Relaxed crystal structures

Li16Nb2ON8 (R-3), relaxed in r2SCAN:
{"group": "R-3", "cell": {"a": 5.94, "c": 25.289}, "sites": [["Li", "6c", 0, 0, 0.0776], ["Li", "6c", 0, 0, 0.4173], ["Li", "18f", 0.0071, 0.3665, 0.3096], ["Li", "18f", 0.0231, 0.3879, 0.8084], ["Nb", "6c", 0, 0, 0.2495], ["O", "3a", 0, 0, 0], ["N", "6c", 0, 0, 0.3267], ["N", "18f", 0.001, 0.3123, 0.2246]]}

Li7NbO6 (R3), relaxed in r2SCAN:
{"group": "R3", "cell": {"a": 5.517, "c": 14.574}, "sites": [["Nb", "3a", 0, 0, 0], ["Li", "3a", 0, 0, 0.3479], ["O", "9b", 0.2784, -0.0351, 0.0824], ["O", "9b", 0.705, -0.0103, 0.9194], ["Li", "9b", 0.3945, 0.3484, 0.1167], ["Li", "9b", 0.6178, 0.6113, 0.8859]]}

Li7NbO6 (P1), relaxed in r2SCAN:
{"group": "P1", "cell": {"a": 5.819, "b": 5.948, "c": 5.917, "alpha": 54.12, "beta": 54.57, "gamma": 53.56}, "sites": [["Nb", "1a", 0, 0, 0], ["Li", "1a", 0.3115, 0.3422, 0.3615], ["Li", "1a", 0.6908, 0.6201, 0.653], ["O", "1a", 0.3724, 0.7779, 0.1149], ["O", "1a", 0.0783, 0.3836, 0.7812], ["O", "1a", 0.7515, 0.0757, 0.3849], ["O", "1a", 0.6085, 0.2296, 0.9344], ["O", "1a", 0.9191, 0.6253, 0.2313], ["O", "1a", 0.2435, 0.8891, 0.6462], ["Li", "1a", 0.5263, 0.1001, 0.7596], ["Li", "1a", 0.7597, 0.4633, 0.1683], ["Li", "1a", 0.0818, 0.7948, 0.5104], ["Li", "1a", 0.4975, 0.9, 0.2549], ["Li", "1a", 0.2287, 0.4983, 0.9107]]}

Li3NbO4 (P2/c), relaxed in r2SCAN:
{"group": "P2/c", "cell": {"a": 5.11, "b": 6.009, "c": 5.109, "beta": 108.77}, "sites": [["Nb", "2e", 0, 0.1584, 0.25], ["Li", "2e", 0, 0.6287, 0.25], ["Li", "2f", 0.5, 0.8715, 0.25], ["Li", "2f", 0.5, 0.4113, 0.25], ["O", "4g", 0.2252, 0.11, 0.0024], ["O", "4g", 0.243, 0.3639, 0.4828]]}

Li4AlNbO6 (C2), relaxed in r2SCAN:
{"group": "C2", "cell": {"a": 5.05, "b": 8.752, "c": 5.076, "beta": 109.29}, "sites": [["Nb", "2a", 0, 0.167, 0], ["Al", "2a", 0, 0.8327, 0], ["Li", "2a", 0, 0.5006, 0], ["Li", "2b", 0, -0.0157, 0.5], ["Li", "2b", 0, 0.6624, 0.5], ["Li", "2b", 0, 0.3439, 0.5], ["O", "4c", 0.2176, 0.9949, 0.2291], ["O", "4c", 0.2614, 0.3236, 0.2255], ["O", "4c", 0.2466, 0.6817, 0.2255]]}

Li6TaNbO8 (P2), relaxed in r2SCAN:
{"group": "P2", "cell": {"a": 5.11, "b": 6.019, "c": 5.109, "beta": 108.74}, "sites": [["Nb", "1a", 0, 0.158, 0], ["Ta", "1b", 0, 0.8441, 0.5], ["Li", "1a", 0, 0.6283, 0], ["Li", "1b", 0, 0.3748, 0.5], ["Li", "1c", 0.5, 0.8681, 0], ["Li", "1c", 0.5, 0.4177, 0], ["Li", "1d", 0.5, 0.1282, 0.5], ["Li", "1d", 0.5, 0.5885, 0.5], ["O", "2e", 0.2237, 0.1076, 0.7505], ["O", "2e", 0.2255, 0.8896, 0.2523], ["O", "2e", 0.2436, 0.3627, 0.2318], ["O", "2e", 0.2426, 0.6354, 0.7322]]}

Li3NbO4 (P3121), relaxed in r2SCAN:
{"group": "P3_121", "cell": {"a": 5.934, "c": 7.263}, "sites": [["Nb", "3a", 0.1982, 0, "1/3"], ["Li", "3a", 0.6742, 0, "1/3"], ["Li", "6c", 0.1834, 0.503, 0.3077], ["O", "3b", 0.6839, 0, "5/6"], ["O", "3b", 0.1379, 0, "5/6"], ["O", "6c", 0.3223, 0.8315, 0.4841]]}

RbLi6NbO6 (R-3m), relaxed in r2SCAN:
{"group": "R-3m", "cell": {"a": 8.24, "c": 7.248}, "sites": [["Nb", "3a", 0, 0, 0], ["Rb", "3b", 0, 0, 0.5], ["O", "18h", 0.1186, 0.8814, 0.152], ["Li", "18f", 0.3429, 0, 0]]}

RbLi4NbO5 (P-1), relaxed in r2SCAN:
{"group": "P-1", "cell": {"a": 5.905, "b": 5.903, "c": 8.357, "alpha": 90.88, "beta": 99.66, "gamma": 120.92}, "sites": [["Nb", "2i", 0.1461, 0.2018, 0.1994], ["Rb", "2i", 0.6023, 0.8527, 0.4031], ["O", "2i", 0.2189, -0.0177, -0.0389], ["O", "2i", 0.2581, 0.4997, 0.0538], ["O", "2i", 0.0813, 0.3563, 0.3687], ["O", "2i", 0.5248, 0.333, 0.2679], ["O", "2i", 0.0342, 0.8567, 0.2725], ["Li", "2i", 0.5929, 0.2053, 0.0799], ["Li", "2i", 0.0917, 0.6959, 0.0962], ["Li", "2i", 0.6638, 0.6565, 0.1187], ["Li", "2i", 0.8879, 0.5457, 0.3799]]}

NaLi4NbO5 (P-1), relaxed in r2SCAN:
{"group": "P-1", "cell": {"a": 5.837, "b": 5.769, "c": 7.723, "alpha": 89.32, "beta": 99.56, "gamma": 118.83}, "sites": [["Nb", "2i", 0.1383, 0.1881, 0.1941], ["Na", "2i", 0.7212, 1.0017, 0.4471], ["O", "2i", 0.2224, -0.0153, -0.0014], ["O", "2i", 0.2634, 0.4927, 0.0414], ["O", "2i", 0.0258, 0.3766, 0.3294], ["O", "2i", 0.4743, 0.2517, 0.3234], ["O", "2i", -0.054, 0.8516, 0.3002], ["Li", "2i", 0.6198, 0.2036, 0.1063], ["Li", "2i", 0.0788, 0.6582, 0.1422], ["Li", "2i", 0.6443, 0.6835, 0.1188], ["Li", "2i", 0.8207, 0.5313, 0.4152]]}
